Relaxed structures: R-3 CaSnO3(10-14) on I-42d CuGaSe2(110)

2 cells of CaSnO3(10-14) on 2 of CuGaSe2(110), with [20-2-1] along [1-10]; the film is strained by +0.3% and −2.8% in the plane and +1.1% along its normal. The learned potential PET-MAD placed the film on the substrate, for up to three pairs of terminations. DFT then relaxed up to 6 Å on each side of the interface, with the rest of the substrate held and the rest of the film rigid, and the same atoms of each slab alone.

The interface (28 Ca, 24 Cu, 24 Ga, 84 O, 48 Se and 28 Sn atoms), relaxed in r2SCAN+rVV10:
236
Lattice="4.6083 6.4309 0 -8.9742 6.4309 0 0 0 57.6" pbc="T T F"
Se -3.401 2.473 6.795
Se -5.584 8.904 6.795
Se -7.938 5.701 7.137
Se -1.146 5.7 7.137
Cu -1.494 3.41 7.74
Ga -5.898 6.819 7.715
Ga 0.893 6.819 7.715
Cu -3.676 9.841 7.74
Cu -6.474 9.459 8.937
Cu 0.317 9.459 8.937
Se 0.098 2.423 9.149
Se -4.485 5.522 9.145
Se 2.306 5.522 9.145
Ga -2.25 6.434 9.134
Ga 4.541 6.435 9.134
Se -2.085 8.853 9.149
Ga -1.067 3.226 11.105
Se -7.863 5.647 11.124
Se -1.071 5.647 11.124
Cu -5.586 6.423 11.09
Cu 1.205 6.423 11.09
Se -5.537 8.832 11.08
Se 1.254 8.832 11.08
Ga -3.25 9.657 11.105
Cu 0 0 13.083
Se 0.021 2.399 13.099
Ga -4.487 3.215 13.083
Ga 2.304 3.215 13.083
Se -4.448 5.639 13.068
Se 2.343 5.639 13.068
Cu -2.183 6.431 13.083
Se -2.161 8.83 13.099
Se -1.07 5.615 15.046
Se -3.253 12.045 15.046
Se -3.356 2.424 15.076
Cu -1.091 3.215 15.061
Ga -5.579 6.431 15.061
Ga 1.213 6.431 15.061
Se -5.539 8.855 15.076
Cu -3.274 9.646 15.061
Ga 0 0 17.039
Se 0.039 2.424 17.024
Cu -4.487 3.215 17.039
Cu 2.304 3.215 17.039
Ga -2.183 6.431 17.039
Se -2.144 8.855 17.024
Se -4.466 5.615 17.054
Se 2.326 5.615 17.054
Ga -1.091 3.215 19.017
Se -7.843 5.639 19.032
Se -1.052 5.639 19.032
Cu -5.579 6.431 19.017
Cu 1.213 6.431 19.017
Se -5.557 8.83 19.002
Se 1.234 8.83 19.002
Ga -3.274 9.646 19.017
Cu 0 0 20.995
Se 0.021 2.399 21.01
Ga -4.487 3.215 20.995
Ga 2.304 3.215 20.995
Se -4.448 5.639 20.98
Se 2.343 5.639 20.98
Cu -2.183 6.431 20.995
Se -2.161 8.83 21.01
Se -3.356 2.424 22.988
Cu -1.091 3.215 22.973
Se -1.07 5.615 22.957
Ga -5.579 6.431 22.973
Ga 1.213 6.431 22.973
Se -5.539 8.855 22.988
Cu -3.274 9.646 22.973
Se -3.253 12.045 22.957
Se 0.043 2.422 24.927
Cu -4.537 3.296 24.895
Se 2.363 5.554 24.922
Ga -8.955 6.437 24.95
Ga -2.205 6.415 24.944
Se -2.152 8.847 24.918
Se -4.503 5.672 25.024
Cu -6.65 9.578 24.99
Cu 1.161 6.457 26.738
Se 1.204 8.826 26.812
Ga -1.117 3.174 26.918
Se -1.06 5.607 26.911
Se -7.761 5.653 26.92
Ga -3.308 9.674 26.878
Se -5.576 8.797 26.996
Cu -5.418 6.343 27.215
Cu 4.366 6.543 28.504
Cu -2.369 6.397 28.695
Ga 2.281 3.573 28.785
Se 2.143 5.95 28.841
Se -2.268 8.829 28.845
Se 0.052 2.424 28.948
Ga 0.142 9.374 28.898
Se -4.446 5.335 29.183
O -1.303 6.448 30.436
O -5.803 9.734 30.388
O 0.909 8.649 30.506
O -3.309 11.752 30.881
Ca -1.616 3.782 31.21
O 0.398 4.549 31.236
Sn 0.612 6.607 31.159
Ca -6.097 6.828 31.284
O -4.122 7.843 31.279
Sn -3.816 9.871 31.251
Ca -0.306 0.464 31.757
Ca -4.83 3.783 31.882
Sn -2.397 7.125 32.025
Sn 2.074 3.901 32.062
O 2.31 6.037 32.201
O -2.138 9.217 32.249
O -2.963 5.167 32.338
O -7.469 8.364 32.27
O -0.465 7.063 32.87
O -5.019 10.243 32.892
O -1.141 2.384 33.202
O -5.594 5.598 33.247
O -4.026 3.292 34.016
O 1.365 4.029 34.02
O -8.525 6.489 33.991
O -3.092 7.259 34.022
Sn 0.73 2.113 34.236
Sn -3.716 5.355 34.283
Ca 3.137 5.486 34.517
Ca -1.34 8.698 34.52
Ca -0.102 5.67 34.674
Ca -4.592 8.862 34.688
Sn -2.319 2.578 34.897
Sn -6.814 5.793 34.9
O -2.038 4.63 35.202
O 1.727 7.083 35.235
O -6.55 7.845 35.175
O -2.765 10.298 35.23
O -0.456 2.378 35.875
O -4.943 5.593 35.875
O -0.878 7.387 36.275
O -5.365 10.602 36.275
O -3.063 2.71 36.913
O -7.55 5.925 36.913
O 0.721 5.141 36.989
O -3.766 8.356 36.989
Sn 0.999 7.209 37.237
Sn -3.488 10.424 37.237
Ca -1.227 4.114 37.44
Ca -5.714 7.329 37.44
Ca 0.028 1.105 37.719
Ca -4.459 4.321 37.719
Sn 2.412 4.441 37.924
Sn -2.075 7.657 37.924
O -2.622 5.725 38.247
O 2.688 6.508 38.173
O -7.109 8.94 38.247
O -1.799 9.724 38.173
O -0.198 7.476 38.885
O -4.685 10.691 38.885
O -0.742 2.838 39.285
O -5.229 6.054 39.285
O 1.681 4.592 39.924
O -2.806 7.808 39.924
O -3.63 3.808 40
O -8.117 7.023 40
Sn 1.135 2.66 40.248
Sn -3.352 5.876 40.248
Ca 3.517 5.996 40.451
Ca -0.97 9.212 40.451
Ca 0.286 6.203 40.73
Ca -4.201 9.419 40.73
Sn -1.939 3.108 40.935
Sn -6.426 6.324 40.935
O -1.662 5.175 41.184
O -6.149 8.391 41.184
O 2.123 7.607 41.258
O -2.365 10.822 41.258
O -0.062 2.927 41.896
O -4.549 6.143 41.896
O -0.484 7.936 42.296
O -4.971 11.152 42.296
O -2.669 3.259 42.935
O -7.157 6.475 42.935
O 1.115 5.69 43.011
O -3.372 8.906 43.011
Sn 1.393 7.758 43.258
Sn -3.095 10.974 43.258
Ca -0.834 4.663 43.462
Ca -5.321 7.879 43.462
Ca 0.422 1.655 43.741
Ca -4.065 4.87 43.741
Sn 2.806 4.991 43.946
Sn -1.681 8.207 43.946
O 3.082 7.058 44.195
O -1.405 10.273 44.195
O -2.228 6.274 44.269
O -6.715 9.49 44.269
O 0.196 8.025 44.907
O -4.291 11.241 44.907
O -0.348 3.388 45.307
O -4.835 6.603 45.307
O 2.077 5.136 45.929
O -2.41 8.352 45.929
O -3.224 4.359 46.044
O -7.711 7.574 46.044
Sn 1.526 3.213 46.275
Sn -2.961 6.428 46.275
Ca 3.905 6.558 46.456
Ca -0.582 9.774 46.456
Ca 0.689 6.752 46.71
Ca -3.798 9.967 46.71
Sn -1.538 3.652 46.983
Sn -6.025 6.867 46.983
O -1.272 5.724 47.229
O -5.759 8.94 47.229
O -2.089 1.733 47.282
O -6.576 4.949 47.282
O 0.318 3.455 47.922
O -4.169 6.671 47.922
O -0.084 8.439 48.188
O -4.571 11.655 48.188
O 1.506 6.174 48.921
O -2.981 9.39 48.921
O -2.213 3.787 49.07
O -6.7 7.003 49.07
Sn 1.76 8.242 49.287
Sn -2.727 11.457 49.287
Ca -0.514 5.441 49.447
Ca -5.001 8.656 49.447
Ca 0.761 2.131 49.703
Ca -3.726 5.346 49.703
Sn 3.206 5.442 49.841
Sn -1.281 8.658 49.841
O -1.168 1.064 50.153
O 2.36 3.661 50.221
O -5.655 4.28 50.153
O -2.127 6.877 50.221
O 0.461 8.3 50.804
O -4.026 11.515 50.804

The strained slab of R-3 CaSnO3(10-14) alone (28 Ca, 84 O and 28 Sn atoms), relaxed in r2SCAN+rVV10:
140
Lattice="4.6083 6.4309 0 -8.9742 6.4309 0 0 0 33.6" pbc="T T F"
O -1.142 7.107 6.595
O -5.629 10.321 6.595
O 0.366 4.705 7.241
O -4.121 7.92 7.241
O 1.436 8.529 7.185
O -3.05 11.744 7.185
Sn 0.594 6.749 7.559
Sn -3.893 9.965 7.559
Ca -1.563 3.631 7.675
Ca -6.049 6.846 7.675
Ca -0.293 0.321 7.939
Ca -4.781 3.536 7.938
Sn 2.043 3.96 8.108
Sn -2.443 7.175 8.108
O 1.411 1.98 8.315
O -3.077 5.196 8.314
O 2.295 6.025 8.471
O -2.193 9.24 8.472
O -0.596 6.971 9.207
O -5.083 10.187 9.206
O -1.126 2.314 9.469
O -5.613 5.529 9.469
O 1.281 4.028 10.107
O -3.206 7.243 10.107
O -4.021 3.257 10.158
O -8.508 6.472 10.159
Sn 0.729 2.113 10.403
Sn -3.759 5.328 10.403
Ca 3.113 5.447 10.683
Ca -1.373 8.662 10.683
Ca -0.103 5.633 10.942
Ca -4.59 8.849 10.942
Sn -2.333 2.555 11.116
Sn -6.82 5.771 11.116
O -2.075 4.622 11.339
O -6.562 7.837 11.34
O 1.726 7.064 11.459
O -2.761 10.279 11.46
O -0.459 2.375 12.081
O -4.946 5.59 12.081
O -0.881 7.384 12.481
O -5.368 10.6 12.481
O -3.067 2.707 13.12
O -7.554 5.923 13.12
O 0.718 5.138 13.196
O -3.769 8.353 13.196
Sn 0.996 7.206 13.443
Sn -3.492 10.421 13.443
Ca -1.231 4.111 13.647
Ca -5.718 7.327 13.647
Ca 0.025 1.103 13.926
Ca -4.462 4.318 13.926
Sn 2.409 4.439 14.131
Sn -2.078 7.654 14.131
O 2.685 6.506 14.38
O -1.802 9.721 14.38
O -2.625 5.722 14.453
O -7.112 8.937 14.453
O -0.201 7.473 15.092
O -4.688 10.688 15.092
O -0.745 2.836 15.492
O -5.232 6.051 15.492
O 1.678 4.59 16.131
O -2.809 7.805 16.131
O -3.633 3.805 16.207
O -8.12 7.021 16.207
Sn 1.132 2.658 16.454
Sn -3.355 5.873 16.454
Ca 3.514 5.994 16.658
Ca -0.973 9.209 16.658
Ca 0.283 6.201 16.937
Ca -4.204 9.416 16.937
Sn -1.942 3.106 17.142
Sn -6.429 6.321 17.142
O -1.665 5.173 17.39
O -6.153 8.388 17.39
O 2.119 7.604 17.464
O -2.368 10.82 17.464
O -0.065 2.925 18.103
O -4.552 6.14 18.103
O -0.488 7.934 18.503
O -4.975 11.149 18.503
O -2.673 3.257 19.142
O -7.16 6.472 19.142
O 1.111 5.688 19.218
O -3.376 8.903 19.218
Sn 1.389 7.756 19.465
Sn -3.098 10.971 19.465
Ca -0.837 4.661 19.669
Ca -5.324 7.876 19.669
Ca 0.419 1.652 19.948
Ca -4.068 4.868 19.948
Sn 2.803 4.988 20.152
Sn -1.684 8.204 20.152
O 3.079 7.055 20.401
O -1.408 10.271 20.401
O -2.231 6.272 20.475
O -6.718 9.487 20.475
O 0.192 8.023 21.114
O -4.295 11.238 21.114
O -0.351 3.385 21.514
O -4.838 6.601 21.514
O 2.074 5.134 22.136
O -2.414 8.349 22.136
O -3.227 4.356 22.25
O -7.714 7.572 22.25
Sn 1.523 3.21 22.481
Sn -2.964 6.426 22.481
Ca 3.902 6.556 22.663
Ca -0.585 9.771 22.663
Ca 0.686 6.749 22.916
Ca -3.801 9.964 22.916
Sn -1.541 3.649 23.189
Sn -6.028 6.865 23.189
O -1.275 5.722 23.436
O -5.762 8.937 23.436
O -2.092 1.731 23.488
O -6.579 4.946 23.488
O 0.315 3.453 24.128
O -4.172 6.668 24.128
O -0.087 8.436 24.395
O -4.574 11.652 24.395
O 1.502 6.172 25.127
O -2.985 9.387 25.127
O -2.216 3.785 25.276
O -6.703 7 25.276
Sn 1.757 8.239 25.493
Sn -2.73 11.454 25.493
Ca -0.517 5.438 25.653
Ca -5.004 8.654 25.653
Ca 0.757 2.128 25.909
Ca -3.73 5.344 25.909
Sn 3.202 5.44 26.047
Sn -1.285 8.655 26.047
O -1.172 1.062 26.359
O 2.357 3.659 26.428
O -5.659 4.277 26.359
O -2.13 6.874 26.428
O 0.457 8.297 27.011
O -4.03 11.512 27.011
